Relaxed structures: I41/amd HfSiO4(101) on Pa-3 MgSe2(110)

2 cells of HfSiO4(101) on 1 of MgSe2(110), with [010] along [001]; the film is strained by +2.8% and −1.8% in the plane and −0.6% along its normal. The learned potential PET-MAD placed the film on the substrate, for up to three pairs of terminations. DFT then relaxed up to 6 Å on each side of the interface, with the rest of the substrate held and the rest of the film rigid, and the same atoms of each slab alone.

The interface (20 Hf, 16 Mg, 80 O, 32 Se and 20 Si atoms), relaxed in r2SCAN+rVV10:
168
Lattice="6.4411 0 0 0 9.1091 0 0 0 53.76" pbc="T T F"
Se 5.458 2.262 6.967
Se 5.722 5.902 7.905
Se 0.795 7.771 7.97
Mg 3.246 2.304 8.311
Mg 3.304 6.923 8.388
Se 0.571 2.331 8.792
Se 3.967 0.098 9.378
Mg 6.397 4.597 10.176
Mg 0.112 9.101 10.221
Se 2.466 5.49 10.344
Se 3.917 3.616 10.418
Se 2.553 9.108 11.317
Se 5.768 6.844 11.583
Se 5.755 1.307 12.576
Mg 3.22 2.277 12.576
Se 0.686 3.248 12.576
Mg 3.22 6.832 12.576
Se 0.686 6.832 13.546
Se 3.907 4.554 13.883
Mg 0 0 14.853
Se 2.534 0.97 14.853
Mg 0 4.554 14.853
Se 3.907 8.139 14.853
Se 2.534 4.554 15.823
Se 5.755 2.277 16.16
Mg 3.22 2.277 17.13
Se 5.755 5.862 17.13
Mg 3.22 6.832 17.13
Se 0.686 7.802 17.13
Se 0.686 2.277 18.101
Se 3.907 0 18.437
Mg 6.423 0.024 19.413
Se 3.932 3.619 19.351
Se 2.555 5.551 19.433
Mg 0.025 4.576 19.457
Se 2.517 9.059 20.367
Se 5.814 6.892 20.847
Mg 3.231 2.262 21.473
Se 5.711 1.258 21.612
Se 0.602 3.198 21.735
Mg 3.25 6.822 21.699
Se 0.725 6.609 22.812
Se 4.104 4.377 23.01
Se 2.363 1.138 23.8
Se 4.16 8.429 23.977
Se 2.254 4.534 24.529
Mg 1.643 8.094 25.2
Mg 4.752 3.607 25.356
Hf 1.731 2.526 26.195
O 6.11 2.298 26.251
O 0.376 6.867 26.313
Hf 4.785 7.189 26.276
O 3.705 2.317 26.537
O 2.814 6.901 26.542
O 1.632 0.394 26.682
O 4.876 5.054 26.678
Si 4.974 1.562 27.176
O 1.514 4.456 27.208
Si 1.552 6.104 27.174
O 4.94 9.031 27.169
Si 1.657 0.551 28.288
Si 4.837 5.141 28.299
O 1.626 2.185 28.37
O 4.857 6.773 28.413
O 4.99 1.753 28.79
O 1.536 6.307 28.794
O 3.628 4.373 29.061
O 6.011 4.362 29.107
O 0.473 8.9 29.104
O 2.869 8.924 29.079
Hf 1.603 4.07 29.412
Hf 4.885 8.643 29.45
Hf 4.849 3.051 30.478
Hf 1.638 7.592 30.477
O 0.432 2.744 30.817
O 2.828 2.741 30.79
O 3.658 7.292 30.81
O 6.051 7.318 30.822
O 4.85 0.807 31.086
O 1.635 5.354 31.083
O 1.664 0.351 31.583
Si 1.637 1.981 31.599
O 4.885 4.905 31.583
Si 4.857 6.536 31.599
Si 4.859 1.007 32.688
O 4.831 2.637 32.704
Si 1.639 5.561 32.688
O 1.61 7.192 32.704
O 1.635 2.188 33.203
O 4.855 6.743 33.203
O 6.052 0.236 33.481
O 3.675 0.259 33.508
O 0.455 4.814 33.508
O 2.831 4.79 33.481
Hf 4.861 4.495 33.799
Hf 1.64 9.05 33.799
Hf 1.636 3.48 34.872
Hf 4.856 8.035 34.872
O 3.664 3.181 35.19
O 6.04 3.16 35.163
O 0.444 7.736 35.19
O 2.82 7.714 35.163
O 1.642 1.231 35.469
O 4.862 5.786 35.469
O 4.885 0.782 35.968
Si 4.857 2.413 35.984
O 1.664 5.337 35.968
Si 1.637 6.967 35.984
Si 1.639 1.438 37.073
O 1.61 3.069 37.089
Si 4.859 5.993 37.073
O 4.831 7.623 37.089
O 4.855 2.62 37.588
O 1.635 7.174 37.588
O 0.455 0.691 37.892
O 2.831 0.667 37.866
O 3.675 5.245 37.892
O 6.052 5.222 37.866
Hf 4.861 0.372 38.183
Hf 1.64 4.927 38.183
Hf 4.856 3.912 39.257
Hf 1.636 8.466 39.257
O 2.82 3.591 39.548
O 6.04 8.146 39.548
O 0.444 3.613 39.575
O 3.664 8.167 39.575
O 4.862 1.663 39.854
O 1.642 6.217 39.854
O 1.664 1.214 40.353
Si 1.637 2.844 40.369
O 4.885 5.769 40.353
Si 4.857 7.399 40.369
Si 4.859 1.87 41.457
O 4.831 3.5 41.473
Si 1.639 6.424 41.457
O 1.61 8.055 41.473
O 1.635 3.051 41.972
O 4.855 7.606 41.972
O 3.665 1.094 42.233
O 6.061 1.105 42.229
O 0.445 5.648 42.233
O 2.84 5.66 42.229
Hf 1.641 0.832 42.597
Hf 4.862 5.387 42.597
Hf 1.639 4.288 43.622
Hf 4.859 8.842 43.622
O 3.66 4.078 43.94
O 6.056 4.072 43.934
O 0.439 8.633 43.94
O 2.835 8.627 43.934
O 1.64 2.104 44.351
O 4.86 6.659 44.351
O 4.859 1.68 44.568
O 1.639 6.234 44.568
Si 4.858 3.349 44.743
Si 1.638 7.903 44.743
O 1.637 3.964 45.945
O 4.857 8.518 45.945
Si 1.64 2.289 46.021
Si 4.861 6.843 46.021
O 4.864 3.424 46.316
O 1.643 7.979 46.316
Hf 4.862 1.376 46.572
Hf 1.641 5.93 46.572
O 0.366 1.669 46.777
O 2.915 1.672 46.777
O 3.587 6.224 46.777
O 6.136 6.227 46.777

The strained slab of I41/amd HfSiO4(101) alone (20 Hf, 80 O and 20 Si atoms), relaxed in r2SCAN+rVV10:
120
Lattice="6.4411 0 0 0 9.1091 0 0 0 33.6" pbc="T T F"
O 3.551 2.202 6.539
O 6.101 2.206 6.544
O 0.331 6.756 6.539
O 2.88 6.761 6.544
Hf 1.606 2.508 6.753
Hf 4.826 7.062 6.753
O 1.604 0.459 7.021
O 4.824 5.014 7.021
Si 4.826 1.591 7.31
Si 1.605 6.145 7.309
O 1.608 4.471 7.39
O 4.828 9.025 7.39
Si 1.606 0.536 8.595
Si 4.827 5.091 8.595
O 1.609 2.205 8.758
O 4.829 6.76 8.758
O 4.822 1.79 8.971
O 1.602 6.344 8.971
O 3.626 4.376 9.405
O 6.026 4.366 9.399
O 0.406 8.93 9.405
O 2.805 8.92 9.399
Hf 1.605 4.143 9.714
Hf 4.825 8.697 9.714
Hf 4.823 3.051 10.738
Hf 1.602 7.606 10.738
O 0.403 2.768 11.099
O 2.798 2.785 11.095
O 3.623 7.323 11.099
O 6.018 7.339 11.095
O 4.821 0.844 11.35
O 1.6 5.399 11.35
O 1.633 0.373 11.858
Si 1.606 2.003 11.874
O 4.854 4.928 11.858
Si 4.826 6.558 11.874
Si 4.828 1.029 12.963
O 4.8 2.659 12.979
Si 1.608 5.583 12.963
O 1.579 7.214 12.979
O 1.604 2.211 13.478
O 4.824 6.765 13.478
O 3.644 0.281 13.783
O 6.021 0.258 13.756
O 0.424 4.836 13.783
O 2.8 4.813 13.756
Hf 4.83 4.517 14.074
Hf 1.609 9.072 14.074
Hf 1.605 3.503 15.147
Hf 4.825 8.057 15.147
O 6.01 3.182 15.438
O 2.789 7.736 15.438
O 3.633 3.203 15.465
O 0.412 7.758 15.465
O 1.611 1.253 15.744
O 4.831 5.808 15.744
O 4.854 0.805 16.243
O 1.633 5.359 16.243
Si 4.826 2.435 16.259
Si 1.606 6.989 16.259
Si 1.608 1.46 17.348
Si 4.828 6.015 17.348
O 1.579 3.091 17.363
O 4.8 7.645 17.363
O 4.824 2.642 17.863
O 1.604 7.197 17.863
O 2.8 0.69 18.141
O 6.021 5.244 18.141
O 0.424 0.713 18.167
O 3.644 5.268 18.167
Hf 4.83 0.394 18.459
Hf 1.609 4.949 18.459
Hf 4.825 3.934 19.532
Hf 1.605 8.489 19.532
O 2.789 3.613 19.823
O 6.01 8.168 19.823
O 0.412 3.635 19.85
O 3.633 8.19 19.85
O 4.831 1.685 20.129
O 1.611 6.239 20.129
O 1.633 1.236 20.628
Si 1.606 2.867 20.644
O 4.854 5.791 20.628
Si 4.826 7.421 20.644
Si 4.828 1.892 21.732
O 4.8 3.522 21.748
Si 1.608 6.447 21.732
O 1.579 8.077 21.748
O 1.604 3.074 22.247
O 4.824 7.628 22.247
O 3.634 1.116 22.508
O 6.03 1.127 22.504
O 0.414 5.67 22.508
O 2.809 5.682 22.504
Hf 1.61 0.855 22.872
Hf 4.831 5.409 22.872
Hf 1.608 4.31 23.897
Hf 4.828 8.865 23.897
O 3.629 4.1 24.215
O 6.025 4.095 24.209
O 2.804 8.649 24.209
O 0.408 8.655 24.215
O 1.609 2.126 24.626
O 4.829 6.681 24.626
O 4.828 1.702 24.843
O 1.608 6.257 24.843
Si 4.827 3.371 25.018
Si 1.607 7.925 25.018
O 1.606 3.986 26.22
O 4.826 8.541 26.22
Si 1.609 2.311 26.296
Si 4.83 6.866 26.296
O 4.832 3.446 26.591
O 1.612 8.001 26.591
Hf 4.831 1.398 26.847
Hf 1.61 5.953 26.847
O 0.335 1.691 27.052
O 2.884 1.694 27.052
O 3.556 6.246 27.052
O 6.104 6.249 27.052
